Relaxed crystal structures

Cd4GeS6 (Cc), relaxed in r2SCAN+rVV10:
{"group": "Cc", "cell": {"a": 12.37, "b": 7.107, "c": 12.401, "beta": 110.13}, "sites": [["Cd", "4a", 0, 0.082, 0], ["Cd", "4a", 0.132, 0.3026, 0.3435], ["Cd", "4a", 0.3141, 0.3857, 0.6911], ["Cd", "4a", 0.3437, 0.1069, 0.004], ["Ge", "4a", 0.0656, 0.2304, 0.7538], ["S", "4a", 0.1085, 0.4814, 0.6705], ["S", "4a", 0.1422, 0.0181, 0.2045], ["S", "4a", 0.1429, 0.2799, 0.9402], ["S", "4a", 0.3212, 0.2458, 0.506], ["S", "4a", 0.3776, 0.2624, 0.2022], ["S", "4a", 0.448, 0.2754, 0.8857]]}

Cu8GeS6 (Pmn21), relaxed in r2SCAN+rVV10:
{"group": "Pmn2_1", "cell": {"a": 7.011, "b": 6.88, "c": 9.651}, "sites": [["Cu", "2a", 0, 0.1054, 0], ["Cu", "2a", 0, 0.2281, 0.4447], ["Cu", "4b", 0.2084, 0.615, 0.8251], ["Cu", "4b", 0.2166, 0.6605, 0.1158], ["Cu", "4b", 0.205, 0.0267, 0.2266], ["Ge", "2a", 0, 0.7499, 0.4781], ["S", "2a", 0, 0.2841, 0.2145], ["S", "2a", 0, 0.5012, 0.6218], ["S", "2a", 0, 0.773, 0.9705], ["S", "2a", 0, 1.0022, 0.6143], ["S", "4b", 0.2383, 0.2547, 0.8558]]}

Cu2CdGeTe4 (Pmn21), relaxed in r2SCAN+rVV10:
{"group": "Pmn2_1", "cell": {"a": 8.647, "b": 7.368, "c": 7.074}, "sites": [["Cu", "4b", 0.2484, 0.1707, 0], ["Cd", "2a", 0, 0.3445, 0.4969], ["Ge", "2a", 0, 0.6707, 0.9958], ["Te", "2a", 0, 0.3289, 0.8955], ["Te", "2a", 0, 0.7041, 0.3664], ["Te", "4b", 0.2378, 0.8483, 0.8609]]}

GeTe (Pnma), relaxed in r2SCAN+rVV10:
{"group": "Pnma", "cell": {"a": 11.984, "b": 4.183, "c": 4.262}, "sites": [["Ge", "4c", 0.1356, 0.25, 0.206], ["Te", "4c", 0.8737, 0.25, 0.2463]]}
